Relaxed structures from a DFT study of randomly placed interstitial O atoms in TiSi2 (Fddd); 6.2 per 100 lattice sites

They can include metastable forms, forms that only their symmetry keeps from distorting, and reference structures, such as a clean host or a free molecule. Many lattices were held, and may come from another functional. Learned potentials proposed many of the starting structures, and made any amorphous part.

A periodic cell (13 O, 140 Si and 70 Ti atoms), relaxed in PBEsol with the lattice free:
223
Lattice="-4.8245 -12.4514 4.2999 4.8322 4.1816 12.9989 -11.9241 8.2516 4.3104" pbc="T T T"
Si -1.061 -0.693 2.046
Si -1.181 -3.444 2.1
Ti -3.587 -2.078 2.122
Si -3.54 0.634 2.169
Si -2.193 -1.478 4.061
Si -4.531 2.456 4.062
Si -2.443 -6.941 4.242
Si -4.866 -2.811 4.24
Si -4.751 -11.182 4.318
Ti -4.732 -8.4 4.298
Ti -2.357 -4.207 4.254
Ti -7.201 -4.116 4.297
Si -7.2 -1.359 4.31
Ti -4.727 -0.152 4.336
Ti 0.055 -0.039 4.325
Si -7.173 1.271 4.292
Si -2.273 1.431 4.323
Si -9.534 2.727 4.299
Si -9.5 5.414 4.266
Si -4.956 -5.718 4.441
Ti -7.086 3.999 4.4
O -5.277 3.126 5.42
O -3.09 -1.151 5.506
Si -6.208 -7.722 6.169
Si -3.854 -3.843 6.174
Si -1.268 -4.976 6.436
Ti -10.74 -2.062 6.393
Si -13.13 -0.754 6.414
Si -6.104 0.638 6.449
Si -10.732 0.696 6.444
Si -1.322 0.764 6.429
Ti -13.185 2.072 6.412
Si -10.737 3.379 6.404
Si -8.363 4.882 6.427
Ti -10.707 6.146 6.398
Ti -5.949 -10.441 6.477
Si -3.561 -9.133 6.461
Si -8.332 -8.952 6.468
Ti -3.634 -6.388 6.503
Ti -8.391 -6.188 6.519
Si -10.762 -4.773 6.485
Si -6.144 -4.757 6.531
Si -8.414 -3.384 6.463
Ti -6.029 -2.071 6.479
Ti -1.384 -2.096 6.455
Si -8.378 -0.744 6.467
Ti -8.356 2.057 6.485
Ti -3.584 2.234 6.497
Ti 1.244 2.155 6.477
Si -1.121 3.5 6.478
Si -3.497 4.941 6.56
Ti -5.939 6.211 6.553
Si -10.519 -7.786 6.796
Si 0.867 -0.374 6.814
Si -3.863 -0.339 6.806
Si -6.191 3.592 6.797
O -3.108 -2.888 7.386
O -5.371 -7.255 7.571
Si -12.184 -2.632 8.301
Si -0.204 1.609 8.433
Si -9.367 6.757 8.411
Si -11.935 2.722 8.542
Ti -9.525 4.042 8.533
Si -11.959 5.431 8.509
Si -4.746 -9.729 8.629
Ti -2.385 -8.313 8.634
Ti -7.105 -8.213 8.616
Si -11.927 -5.716 8.583
Ti -14.333 -4.24 8.559
Ti -4.728 -4.036 8.623
Ti 0.027 -4.041 8.62
Si -7.231 -2.754 8.62
Si -14.342 -1.402 8.596
Si -9.554 -1.32 8.613
Ti -11.947 -0.008 8.573
Si -9.549 1.275 8.607
Si -7.16 -5.415 8.69
Si -2.382 -5.421 8.67
Ti -9.596 -4.091 8.662
Si -0.139 -1.358 8.732
Si -4.868 -1.343 8.749
Ti -7.186 -0.007 8.657
Ti -2.381 0.106 8.74
Si -4.798 1.439 8.66
Si -7.232 2.68 8.746
Si -2.395 2.893 8.705
Si 2.45 2.889 8.664
Ti -4.739 4.185 8.72
Ti 0.04 4.241 8.685
Si -7.146 5.447 8.71
Si -2.343 5.529 8.701
Si -9.457 -6.767 8.762
Si -2.26 -2.749 8.895
Si -4.531 -6.73 8.957
O -11.335 -3.177 9.666
O 0.645 1.122 9.844
O -10.258 7.095 9.849
Si -11.024 4.545 10.47
Si -13.091 -4.939 10.68
Si -6.05 -3.437 10.706
Ti -13.067 -2.204 10.726
Si -13.202 0.558 10.67
Ti -10.736 2.038 10.713
Ti -1.131 -6.279 10.766
Si -8.363 -4.889 10.813
Si -15.457 -3.521 10.78
Ti 1.172 -2.105 10.822
Ti -8.357 -2.035 10.824
Ti -3.574 -2.024 10.838
Si -10.757 -0.643 10.806
Si -5.997 -0.646 10.822
Si -8.368 0.754 10.81
Si -3.592 0.762 10.829
Ti -1.119 2.027 10.816
Ti -5.962 2.098 10.837
Si -8.354 3.455 10.784
Si 1.272 3.51 10.815
Si -5.954 4.865 10.844
Si -1.196 4.867 10.832
Ti -8.421 6.225 10.805
Ti -3.572 6.203 10.833
Si -5.96 7.569 10.817
Si -3.469 -7.627 10.91
Ti -5.978 -6.168 10.865
Si -3.589 -4.803 10.855
Si -1.124 -3.485 10.921
Si -1.204 -0.72 10.919
Si -3.566 3.436 10.852
Si -8.335 9.023 10.855
Si -10.506 -3.589 11.094
Si 1.51 0.451 11.15
O -10.241 5.391 11.717
Si -12.188 1.544 12.626
Si -4.968 -2.69 12.747
Si 0.146 -5.594 12.826
Ti -7.169 -4.137 12.935
Si -14.285 -2.82 12.925
Si -11.942 -1.526 12.922
Si -9.499 2.776 12.918
Si -7.09 6.902 12.918
Si -2.331 -6.884 12.993
Si -9.568 -5.51 12.996
Si -4.807 -5.502 12.991
Ti -11.983 -4.234 12.978
Ti -2.431 -4.094 13.028
Si 0.015 -2.836 13.002
Si -9.471 -2.659 13.046
Si -7.153 -1.308 12.968
Si -2.383 -1.323 13.006
Ti -4.763 0.042 12.961
Ti -9.594 0.057 12.981
Si -7.154 1.354 12.962
Si -2.365 1.351 12.973
Si 2.538 1.533 13.034
Si 0.065 2.73 12.957
Si -4.752 2.789 12.98
Ti -7.156 4.141 12.979
Ti -2.351 4.102 12.995
Ti 2.462 4.153 12.975
Si -0.034 5.384 12.972
Si -4.747 5.472 12.987
Si -2.392 6.818 12.995
Ti -4.727 8.264 12.954
Si -7.1 9.62 12.989
Ti 0.068 -0.093 13.094
Ti -9.567 8.425 13.079
Si -9.347 5.621 13.177
O 1.84 -0.983 14.037
O -11.355 0.988 13.991
O -4.181 -2.966 14.254
Si -0.972 -4.894 14.887
Si -8.421 -3.557 15.041
Si -8.154 7.637 15.015
Si -1.152 -7.547 15.148
Ti -3.65 -6.301 15.11
Si 1.198 -3.49 15.123
Ti -10.741 -2.131 15.141
Ti -5.917 -2.063 15.066
Si -13.093 -0.819 15.114
Si -8.303 -0.735 15.071
Si -3.537 -0.549 15.122
Si -5.938 0.759 15.099
Si -1.205 0.766 15.114
Ti -8.311 2.067 15.132
Ti -3.543 2.119 15.128
Si -5.905 3.418 15.123
Si -1.143 3.396 15.147
Si -10.648 3.498 15.056
Si -3.542 4.863 15.128
Ti -5.909 6.214 15.127
Ti -1.131 6.155 15.122
Si -5.852 9.005 15.113
Ti -8.255 10.365 15.133
Si -6.048 -4.902 15.18
Ti -1.18 -2.031 15.166
Si -8.224 4.798 15.208
Si -3.52 7.514 15.174
Si -3.279 -3.791 15.428
Si 0.951 -0.597 15.448
Si -10.498 0.523 15.386
O -1.642 -4.846 16.502
Si -7.378 -2.632 16.991
Si -9.219 6.684 17.008
Ti -7.118 0.011 17.244
Ti -7.064 8.28 17.245
Si -2.585 -2.488 17.256
Si -9.555 -1.373 17.301
Si -4.774 -1.267 17.272
Ti -11.92 -0.056 17.319
Si -4.737 1.338 17.267
Si -9.417 1.4 17.344
Si -7.094 2.798 17.263
Ti -9.51 4.083 17.273
Ti -4.712 4.135 17.289
Si -7.035 5.467 17.321
Si -7.021 11.062 17.251
Ti -4.873 -4.157 17.393
Si -2.664 -5.806 17.495
O -6.526 -3.121 18.389
Ti -8.254 -2.168 19.405
Si -10.701 -0.767 19.426
Si -8.347 0.57 19.363
Ti -10.686 2.017 19.421

A periodic cell (13 O, 140 Si and 70 Ti atoms), relaxed in PBEsol with the lattice free:
223
Lattice="-11.9764 -4.2066 -0.0044 2.3326 -12.429 8.6519 -2.3513 8.2989 13.0017" pbc="T T T"
Si -10.769 -3.507 2.139
Ti -8.388 -2.136 2.142
Si -6.022 -0.777 2.137
Si -1.191 -0.775 2.122
Ti -10.788 -6.269 2.17
Si -8.363 -4.923 2.168
Si -1.23 -3.48 2.181
Si -6.024 -3.446 2.174
Ti -3.602 -2.076 2.169
Si -3.684 -4.789 2.314
Si 0.142 -5.521 4.136
Si -2.455 1.217 4.122
Si -2.507 -6.932 4.229
Ti -9.616 -8.275 4.33
Si -7.179 -6.977 4.345
Si -9.565 -5.544 4.294
Ti -11.935 -4.258 4.272
Ti -7.184 -4.192 4.318
Si -9.601 -2.83 4.276
Si -4.807 -2.822 4.293
Si -0.005 -2.785 4.327
Si -12 -1.428 4.288
Si -7.225 -1.377 4.302
Si -2.401 -1.315 4.311
Ti -4.828 -0.065 4.266
Si -4.843 -5.534 4.378
Ti -2.357 -4.218 4.392
O -0.732 -5.352 5.622
O -2.074 1.518 5.781
Si -1.42 -7.942 6.114
Ti -6.057 -10.436 6.429
Si -3.632 -9.01 6.372
Si 1.214 -9.019 6.399
Si -8.289 -8.926 6.405
Si -10.723 -5.014 6.44
Si -8.484 -3.537 6.357
Si -3.713 -3.403 6.448
Ti -10.779 -2.111 6.449
Ti -6.02 -2.082 6.431
Si -10.846 0.655 6.383
Ti -3.815 2.123 6.446
Si -1.153 3.62 6.444
Si -8.375 -11.896 6.543
Si -5.954 -7.601 6.507
Ti -8.379 -6.266 6.467
Ti -3.644 -6.233 6.49
Ti 1.03 -6.219 6.524
Si -6.028 -4.87 6.518
Ti -1.208 -2.003 6.482
Si -3.652 -0.783 6.464
Si -8.422 -0.745 6.471
Si -6.071 0.606 6.452
Si -10.758 -7.629 6.553
Si -0.929 0.543 6.626
Si -1.5 -4.487 6.859
O -0.742 -7.148 7.442
Si -4.617 -9.885 8.34
Si -9.344 -9.909 8.365
Si -7.423 -2.726 8.373
Si -9.798 1.404 8.434
Ti -2.384 -8.225 8.548
Si -2.337 2.656 8.507
Si -9.598 -15.343 8.646
Si -7.228 -13.849 8.65
Ti -9.626 -12.561 8.642
Ti -4.845 -12.507 8.64
Ti -0.03 -12.447 8.626
Si -2.404 -11.108 8.604
Si 0.011 -9.745 8.564
Ti -7.133 -8.364 8.648
Si -9.514 -6.913 8.648
Si -11.962 -5.543 8.636
Ti -9.585 -4.194 8.621
Si -2.462 -2.736 8.618
Si -9.629 -1.413 8.641
Si -4.847 -1.271 8.585
Ti -12.005 -0.022 8.638
Ti -2.425 -0.04 8.639
Ti -4.774 4.183 8.649
Si -2.456 -13.785 8.664
Si -7.208 -11.204 8.658
Si -4.805 -6.853 8.659
Si -7.207 -5.556 8.655
Ti -4.853 -4.083 8.675
Si -11.946 -2.804 8.659
Ti -7.281 0.085 8.656
Si -4.823 1.406 8.671
Si -2.521 -5.504 8.76
Ti 0.083 -4.11 8.78
Si -7.215 2.783 8.793
Si 0.145 -6.808 8.879
O -5.422 -9.325 9.732
O -10.129 -9.377 9.798
O -6.572 -2.924 9.85
O -1.624 5.22 9.755
O -8.915 1.102 9.885
Si -1.136 -8.911 10.612
Si -3.307 3.542 10.564
Si -1.335 -11.773 10.687
Ti -3.731 -10.381 10.696
Si -1.385 -3.473 10.71
Ti -3.582 -2.01 10.745
Si -5.826 -0.529 10.742
Si -8.425 -13.255 10.802
Si -6.102 -11.858 10.799
Ti -8.487 -10.378 10.834
Ti 1.135 -10.401 10.768
Si -3.58 -7.587 10.85
Ti -10.761 -6.206 10.767
Si -8.396 -4.947 10.83
Si -10.748 -3.453 10.793
Ti -8.36 -2.207 10.822
Si -10.72 -0.865 10.837
Si -1.19 -0.702 10.758
Si -3.531 0.708 10.773
Ti -1.152 2.03 10.802
Si -5.955 4.924 10.846
Ti -3.483 6.204 10.816
Si -10.73 -11.937 10.87
Si -8.429 -7.518 10.853
Ti -6.018 -6.294 10.86
Ti -1.254 -6.202 10.877
Si -3.632 -4.913 10.864
Ti -10.639 2.007 10.885
Ti -5.877 2.156 10.917
Si -8.302 3.548 10.895
Si -6.31 -8.894 11.125
Si -11.082 -8.813 11.132
Si -5.814 -3.821 11.068
Si -8.088 0.35 11.154
Si -12.846 0.417 11.154
O -4.202 3.153 11.965
Si -2.198 -9.844 12.59
Si -0.278 -2.557 12.679
Si -5.036 -2.434 12.726
Si -4.928 -11.129 12.912
Ti -0.08 -8.249 12.901
Ti -11.966 -4.182 12.907
Si -2.41 -1.253 12.942
Si -2.417 1.367 12.908
Ti -7.282 -12.498 12.961
Si -9.701 -11.05 12.959
Si -7.241 -6.996 13.046
Si -2.467 -6.842 13.004
Si -9.574 -5.5 12.982
Ti -2.474 -4.112 12.986
Si -9.587 -2.877 13.006
Si -11.968 -1.468 13.012
Si -7.261 -1.428 13.029
Ti -4.769 0.03 12.995
Si -9.487 2.743 13.021
Ti -11.893 4.082 13.025
Ti -2.461 4.087 12.992
Si -9.509 5.458 13.016
Si -4.758 5.605 13.004
Si -2.311 6.883 12.981
Si -7.334 -9.778 13.101
Ti -4.793 -8.365 13.056
Ti -9.661 -8.25 13.094
Si -4.877 -5.672 13.058
Si -0.146 -5.607 13.086
Ti -7.236 -4.213 13.053
Ti -9.595 -0.084 13.066
Si -11.837 1.391 13.101
Si -7.183 1.393 13.075
Ti -7.142 4.165 13.068
Si -5.021 2.623 13.345
O -4.215 -3.28 13.939
O -3.075 -9.368 13.999
O -11.435 -7.328 14.055
Si -1.325 0.565 14.89
Si -1.274 -7.596 15.048
Ti -10.802 -10.358 15.149
Si -10.696 -4.864 15.134
Ti -5.938 -2.152 15.13
Ti -1.134 -2.148 15.131
Si -13.099 -0.665 15.064
Si -3.57 -0.741 15.144
Ti -6.046 -10.4 15.166
Si -8.377 -9.04 15.185
Si -6.062 -7.547 15.167
Ti -8.382 -6.228 15.204
Ti -3.614 -6.228 15.221
Si -6.013 -4.929 15.217
Si -1.25 -4.914 15.194
Si -8.385 -3.437 15.185
Ti -10.798 -2.146 15.184
Si -8.354 -0.768 15.161
Si -5.979 0.639 15.157
Si -10.718 0.677 15.218
Ti -8.344 2.038 15.208
Ti -3.538 2.015 15.172
Si -3.903 -8.839 15.421
Si -3.394 -3.529 15.421
Si -10.546 -7.692 15.469
O -12.46 -3.272 16.339
Si -0.27 -6.781 17.068
Ti -2.264 -0.019 17.187
Si -11.853 -5.714 17.263
Si -7.156 -2.831 17.31
Si -9.499 -1.373 17.27
Si -4.757 -1.437 17.257
Ti -7.162 -0.021 17.291
Si -9.573 -9.594 17.364
Ti -7.196 -8.285 17.353
Si -4.835 -6.941 17.366
Si -7.177 -5.492 17.359
Si -2.449 -5.46 17.39
Ti -9.539 -4.166 17.363
Ti -4.788 -4.16 17.372
Ti 0.005 -4.164 17.384
Si -2.254 -2.746 17.404
Si -9.445 -6.908 17.471
Si -11.691 -2.514 17.649
Ti -3.586 -2.152 19.445
Si -10.717 -8.97 19.522
Si -8.344 -7.624 19.548
Ti -10.768 -6.261 19.509
Ti -5.986 -6.203 19.516
Si -8.363 -4.927 19.496
Si -3.595 -4.886 19.512
Si -6.005 -3.453 19.477
Si -1.162 -3.418 19.518

A periodic cell (13 O, 140 Si and 70 Ti atoms), relaxed in PBEsol with the lattice free:
223
Lattice="-11.9658 -0.0168 -4.3021 -2.4391 -12.4818 8.6849 -2.4055 8.2777 12.9734" pbc="T T T"
Si -8.385 -0.771 -2.17
Si -10.817 0.64 -2.157
Ti -10.769 -2.098 -2.064
Ti -9.564 -4.143 0.032
Si -7.191 -2.816 0.016
Si -4.796 -1.377 -0.001
Si -9.565 -1.339 0.036
Ti -7.19 -0.054 -0.022
Ti -2.41 -0.067 0.025
Si -9.608 1.27 -0.002
Si -11.959 -2.65 0.065
Ti -12.022 0.053 0.073
O -12.547 -5.086 1.05
Si -13.265 -7.715 2.136
Ti -10.852 -6.13 2.119
Si -6.02 -0.752 2.139
Si -3.683 0.609 2.093
Ti -6.039 2.102 2.111
Si -8.398 -4.849 2.186
Si -1.215 -3.455 2.217
Si -10.76 -3.38 2.205
Si -5.995 -3.445 2.168
Ti -13.177 -2.103 2.23
Ti -8.383 -2.102 2.168
Ti -3.604 -2.089 2.163
Si -10.755 -0.788 2.174
Si -8.406 0.592 2.158
Ti -10.784 2.043 2.216
Si -13.182 3.433 2.168
Si -1.298 -0.646 2.308
Si -13.462 -4.746 2.467
Si -12.923 0.556 2.496
Si -2.624 1.579 4.039
Si -12.276 -6.669 4.052
Si -4.796 2.742 4.243
Si -9.592 -5.483 4.325
Si -4.797 -5.489 4.337
Ti -7.188 -4.164 4.325
Si -9.543 -2.817 4.326
Si -4.819 -2.824 4.301
Si -7.157 -1.385 4.279
Ti -9.575 -0.039 4.33
Ti -4.812 -0.031 4.288
Si -7.158 1.368 4.303
Ti -11.961 4.14 4.266
Si -12.052 -9.849 4.371
Ti -9.668 -8.264 4.383
Si -7.222 -6.907 4.353
Ti -2.361 -4.228 4.36
Ti -11.976 -4.096 4.375
Si -2.462 -1.525 4.367
Si -11.962 -1.36 4.367
Si -9.535 2.569 4.362
Si -11.881 1.418 4.494
O -11.441 -7.396 5.356
O -1.84 0.91 5.373
Si -3.476 -9.066 6.245
Si -5.758 3.464 6.281
Si -10.535 3.627 6.284
Si -8.284 -8.976 6.408
Ti -13.139 -6.454 6.445
Si -13.318 -3.44 6.375
Si -3.672 -3.423 6.439
Si -8.257 -0.704 6.355
Si -8.428 -11.775 6.505
Ti -10.835 -10.508 6.5
Ti -5.972 -10.355 6.548
Si -13.224 -9.152 6.547
Si -6.028 -7.528 6.487
Ti -8.404 -6.232 6.502
Ti -3.635 -6.239 6.486
Si -10.76 -4.85 6.479
Si -6.009 -4.894 6.487
Si -8.372 -3.459 6.472
Ti -10.743 -2.135 6.451
Ti -5.989 -2.095 6.457
Si -13.152 -0.854 6.539
Si -3.618 -0.791 6.5
Si -10.72 0.512 6.548
Si -5.93 0.697 6.462
Ti -8.313 2.009 6.515
Ti -3.535 1.987 6.455
Si -13.164 4.791 6.478
Ti -13.121 2.074 6.56
Si -10.558 -7.845 6.774
Si -8.096 4.666 6.83
O -11.389 2.948 7.573
O -13.774 7.237 7.637
O -4.319 -9.165 7.741
O -6.522 3.284 7.816
O -12.862 -3.789 8.024
Si -9.399 -9.863 8.416
Si -9.326 -1.472 8.371
Ti -2.504 -8.387 8.649
Si -14.408 -6.956 8.615
Si -11.845 -5.797 8.551
Ti -4.811 -4.169 8.64
Si -7.174 -2.821 8.625
Si -2.5 -2.821 8.581
Si -4.818 -1.382 8.615
Ti -7.181 -0.042 8.613
Si -14.418 1.271 8.649
Si -2.363 2.752 8.638
Si -9.554 6.887 8.649
Si -7.263 -11.224 8.652
Si -2.477 -11.105 8.7
Si -14.401 -9.679 8.707
Ti -11.948 -8.493 8.734
Ti -7.247 -8.309 8.68
Si -9.468 -6.894 8.747
Si -4.908 -6.853 8.652
Si -7.2 -5.478 8.651
Ti -9.568 -4.217 8.65
Si -14.405 -1.336 8.705
Ti -11.947 -0.154 8.715
Ti -2.401 -0.061 8.703
Si -9.605 1.267 8.682
Si -4.75 1.292 8.682
Ti -9.681 4.025 8.702
Ti -14.38 4.086 8.699
Ti -4.781 4.104 8.678
Si -11.977 5.49 8.699
Si -2.389 5.504 8.66
Si -2.599 -5.621 8.785
Ti -14.633 -4.123 8.822
Si -11.767 -2.725 8.826
Si -7.094 5.738 8.766
Si -5.113 -10.009 8.981
Si -12.239 2.501 8.974
Si -7.463 2.494 8.992
O -10.228 -1.217 9.828
O -10.241 -9.456 9.857
Si -13.331 -7.685 10.697
Si -6.108 -3.541 10.695
Si -5.936 -0.729 10.71
Si -3.668 -7.654 10.796
Ti -6.056 -6.264 10.831
Ti -10.798 -6.21 10.787
Si -13.14 -4.933 10.777
Si -8.422 -4.921 10.812
Ti -8.444 -2.072 10.788
Ti -3.61 -2.089 10.754
Si -13.239 0.693 10.823
Si -3.556 0.711 10.812
Si -3.588 3.409 10.827
Si -10.792 4.829 10.848
Si -6.013 4.771 10.832
Ti -3.547 6.253 10.839
Si -5.983 7.543 10.818
Ti -3.607 -10.416 10.857
Si -6.084 -8.938 10.881
Si -8.429 -7.578 10.904
Si -3.66 -4.84 10.865
Si -10.826 -3.6 10.867
Ti -13.208 -2.1 10.946
Si -8.368 0.704 10.867
Ti -10.763 2.044 10.913
Ti -5.969 2.004 10.901
Si -8.437 3.476 10.93
Si -13.204 3.573 10.878
Ti -8.405 6.209 10.851
Si -11.103 -8.765 11.153
Si -15.362 -3.709 11.168
Si -11.052 -0.531 11.158
Si -12.231 -6.773 12.716
Si -5.096 -2.62 12.661
Si -14.163 2.462 12.72
Si -7.173 -1.26 12.793
Si -14.399 -5.595 12.938
Ti -7.246 -4.224 12.941
Ti -4.807 0.043 12.937
Ti -4.84 -8.297 13
Si -7.224 -6.991 13.024
Si -4.887 -5.606 12.985
Si -9.614 -5.452 13.001
Ti -12.022 -4.147 13.032
Si -9.627 -2.782 12.992
Ti -14.383 -0.089 13.009
Si -11.963 1.315 13.046
Si -7.198 1.301 13.027
Si -4.804 2.818 12.978
Ti -7.194 4.129 13.013
Si -4.842 5.44 12.96
Ti -9.667 -8.236 13.115
Si -14.339 -2.782 13.128
Si -12.044 -1.419 13.145
Ti -9.638 0.058 13.061
Si -9.588 2.79 13.054
Si -2.673 6.709 13.295
O -11.401 -7.281 14.121
O -4.28 -3.075 14.114
O -7.598 -1.499 14.46
Si -15.381 -4.763 14.936
Ti -3.644 -6.296 15.131
Si -8.468 -3.591 15.125
Ti -5.889 -2.206 15.137
Si -3.601 -0.615 15.114
Ti -3.625 2.06 15.079
Si -6.024 -7.602 15.191
Ti -13.156 -6.273 15.151
Ti -8.409 -6.26 15.182
Si -6.078 -4.961 15.157
Si -10.801 -4.811 15.2
Si -13.172 -3.451 15.24
Ti -15.627 -2.116 15.177
Ti -10.821 -2.085 15.22
Si -13.267 -0.701 15.238
Si -5.974 0.744 15.16
Si -10.905 0.757 15.199
Ti -8.403 2.048 15.176
Si -5.994 3.378 15.158
Si -8.675 -0.509 15.373
Si -4.721 -1.44 17.194
Si -7.201 -5.515 17.344
Ti -14.455 -4.284 17.336
Ti -4.871 -4.201 17.335
Ti -9.596 -4.131 17.341
Si -12.015 -2.827 17.344
Si -7.216 -2.806 17.302
Ti -7.203 0.036 17.329
Si -4.823 1.308 17.264
Si -9.57 -1.463 17.362
Si -6.048 -3.462 19.488
